Relaxed structures: Ima2 Ba2In2O5(100) on F-43m GaSb(100)

1 cell of Ba2In2O5(100) on 2 of GaSb(100), with [010] along [001]; the film is strained by +2.5% and +0.0% in the plane and −1.0% along its normal. The learned potential PET-MAD placed the film on the substrate, for up to three pairs of terminations. DFT then relaxed up to 6 Å on each side of the interface, with the rest of the substrate held and the rest of the film rigid, and the same atoms of each slab alone.

The interface (12 Ba, 16 Ga, 12 In, 30 O and 16 Sb atoms), relaxed in r2SCAN+rVV10:
86
Lattice="4.3202 4.3202 0 -4.3202 4.3202 0 0 0 61.44" pbc="T T F"
Ga -4.312 4.32 6.556
Sb -1.821 4.32 6.672
Sb 1.836 4.323 6.676
Ga -2.161 2.16 8.282
Ga 2.159 2.159 8.279
Sb 0 2.151 9.853
Sb -0.001 6.491 9.853
Ga 0 0 11.372
Ga 0 4.32 11.372
Sb -2.16 4.32 12.899
Sb 2.16 4.32 12.899
Ga -2.16 2.16 14.427
Ga 2.16 2.16 14.427
Sb 0 2.16 15.954
Sb 0 6.48 15.954
Ga 0 0 17.482
Ga 0 4.32 17.482
Sb -2.16 4.32 19.009
Sb 2.16 4.32 19.009
Ga -2.16 2.16 20.536
Ga 2.16 2.16 20.536
Sb 0 2.16 22.064
Sb 0 6.48 22.064
Ga 0 0 23.591
Ga 0 4.32 23.591
Sb -2.175 4.316 25.119
Sb 2.174 4.317 25.108
Ga 2.156 2.163 26.64
Ga 2.164 6.469 26.642
Sb -0.003 6.344 28.143
Sb -0.001 2.285 28.16
In -4.049 4.307 29.661
Ga -0.325 4.324 29.831
O -2.086 4.311 30.284
O 0.478 4.345 31.453
O 3.876 4.276 31.563
Ba 2.167 2.214 31.922
Ba 2.169 6.412 31.921
O 0.033 2.16 33.61
O -2.152 4.284 33.601
In -0.006 8.631 33.748
In 0.016 4.311 33.758
O 0.013 6.466 33.766
O 2.154 4.299 33.959
Ba -2.068 2.192 35.532
Ba -2.191 6.387 35.533
O 0.135 0.331 35.99
O -0.33 4.166 35.991
O 2.172 3.31 37.869
In 0.411 4.452 37.868
O 1.012 6.462 37.866
In -0.135 8.22 37.867
O 0.136 0.333 39.743
O -0.335 4.169 39.743
Ba -2.065 2.19 40.202
Ba -2.192 6.387 40.204
O 2.162 4.28 41.864
O 0.044 6.479 41.859
In -4.314 4.314 41.998
In 0.006 4.316 41.999
O 0.042 2.159 42.137
O -2.158 4.28 42.133
Ba 2.129 6.387 43.795
Ba -2.068 6.512 43.794
O 3.991 4.166 44.253
O 0.135 4.651 44.252
O 1.012 2.142 46.128
O -2.148 3.31 46.131
In -0.135 3.899 46.13
In -3.909 4.452 46.13
O 3.985 4.169 48.005
O 0.136 4.653 48.005
Ba 2.128 6.387 48.466
Ba -2.065 6.51 48.464
O 0.023 2.136 50.15
O -2.182 4.301 50.052
In -4.306 4.319 50.173
In 0.039 4.333 50.329
O 2.217 4.306 50.437
O 0.077 6.524 50.376
Ba -2.015 2.31 52.043
Ba -2.118 6.317 52.188
O -0.381 4.238 52.364
O -3.98 4.478 52.66
In 3.923 3.93 54.398
O 2.518 2.753 54.878

The strained slab of Ima2 Ba2In2O5(100) alone (12 Ba, 12 In and 30 O atoms), relaxed in r2SCAN+rVV10:
54
Lattice="4.3202 4.3202 0 -4.3202 4.3202 0 0 0 40.32" pbc="T T F"
O 1.678 1.736 7.248
In -3.845 4.781 7.891
O -0.224 8.326 9.508
O 0.067 4.693 9.883
Ba -1.965 6.436 10.109
Ba 2.007 6.308 10.205
O 0.029 2.09 11.807
O -2.205 4.225 11.875
In -0.013 4.262 11.921
O 2.19 4.29 12.077
In 0.007 8.623 12.106
O 0.011 6.499 12.168
Ba -2.067 2.189 13.796
Ba -2.191 6.383 13.796
O 0.136 0.328 14.254
O -0.329 4.162 14.255
O 2.173 3.307 16.132
In 0.412 4.448 16.132
O 1.012 6.458 16.13
In -0.134 8.216 16.131
O 0.137 0.33 18.007
O -0.334 4.166 18.007
Ba -2.065 2.187 18.466
Ba -2.191 6.384 18.468
O 2.163 4.277 20.128
O 0.044 6.476 20.123
In 0.006 4.312 20.263
In 0.007 8.631 20.262
O 0.042 2.155 20.401
O -2.157 4.277 20.397
Ba 2.13 6.383 22.059
Ba -2.067 6.509 22.058
O 3.991 4.162 22.517
O 0.136 4.648 22.516
O 1.012 2.138 24.392
O -2.147 3.307 24.395
In -0.134 3.896 24.393
In -3.909 4.448 24.394
O 3.986 4.166 26.269
O 0.137 4.65 26.269
Ba 2.129 6.384 26.73
Ba -2.065 6.507 26.728
O -2.182 4.298 28.316
O 0.023 2.132 28.413
In -4.305 4.315 28.436
In 0.04 4.329 28.592
O 0.078 6.52 28.639
O 2.218 4.302 28.7
Ba -2.015 2.306 30.307
Ba -2.117 6.314 30.451
O -0.381 4.235 30.628
O -3.979 4.474 30.924
In 3.924 3.926 32.662
O 2.518 2.75 33.142

The interface (12 Ba, 16 Ga, 12 In, 30 O and 16 Sb atoms), relaxed in r2SCAN+rVV10:
86
Lattice="4.3202 4.3202 0 -4.3202 4.3202 0 0 0 64" pbc="T T F"
Sb 2.071 4.321 6.982
Ga 2.164 2.728 8.967
Ga 2.168 5.904 8.97
Sb 0.003 2.159 10.391
Sb 0.004 6.491 10.387
Ga -4.298 4.324 11.942
Ga -0.023 4.326 11.931
Sb -2.16 4.32 13.471
Sb 2.16 4.32 13.471
Ga -2.16 2.16 14.999
Ga 2.16 2.16 14.999
Sb 0 2.16 16.526
Sb 0 6.48 16.526
Ga 0 0 18.053
Ga 0 4.32 18.053
Sb -2.16 4.32 19.581
Sb 2.16 4.32 19.581
Ga -2.16 2.16 21.108
Ga 2.16 2.16 21.108
Sb 0 2.16 22.636
Sb 0 6.48 22.636
Ga 0 0 24.163
Ga 0 4.32 24.163
Sb -2.16 4.32 25.691
Sb 2.16 4.32 25.691
Ga 2.158 2.164 27.21
Ga 2.156 6.479 27.215
Sb -0.002 2.14 28.749
Sb -0.005 6.47 28.751
Ga 0.108 4.299 30.268
Ga 4.215 4.301 30.291
Sb -2.151 4.142 31.615
In 2.152 4.6 31.772
O -2.161 2.344 32.355
O -2.135 4.925 33.406
O 2.106 4.029 33.741
Ba 0.054 2.281 34.015
Ba -0.055 6.605 34.017
O 0.026 0.09 35.721
O -2.131 2.286 35.711
In -2.16 4.434 35.932
O -0.025 4.426 35.885
In 2.159 4.42 35.868
O 2.175 2.253 36.06
Ba -0.042 2.174 37.653
Ba 0.082 6.62 37.652
O -2.5 4.273 38.111
O 2.285 4.759 38.111
O 0.002 3.418 39.989
In 2.015 4.007 39.988
In -1.759 4.559 39.988
O -1.159 6.569 39.987
O -2.505 4.276 41.864
O 2.286 4.761 41.863
Ba -0.042 2.174 42.324
Ba 0.084 6.618 42.322
O 2.193 2.267 43.979
O -0.008 4.387 43.985
In -2.165 4.423 44.119
In 2.156 4.422 44.119
O -0.008 0.067 44.254
O -2.128 2.266 44.258
Ba 0.082 2.299 45.915
Ba -0.041 6.494 45.916
O 1.82 4.273 46.374
O -2.036 4.759 46.373
O -1.159 2.249 48.249
In -2.305 4.007 48.25
In 2.561 4.559 48.251
O 0.002 7.738 48.251
O 1.815 4.276 50.126
O -2.034 4.761 50.126
Ba 0.084 2.297 50.585
Ba -0.042 6.495 50.587
O -0.033 0.088 52.173
O -2.148 2.243 52.27
In 2.164 4.426 52.293
In -2.131 4.44 52.449
O 2.227 2.311 52.496
O 0.047 4.413 52.557
Ba 0.134 6.737 54.163
Ba 0.032 2.104 54.308
O -2.552 4.346 54.484
O 2.49 4.585 54.781
In 1.753 4.037 56.518
O 0.347 2.861 56.998
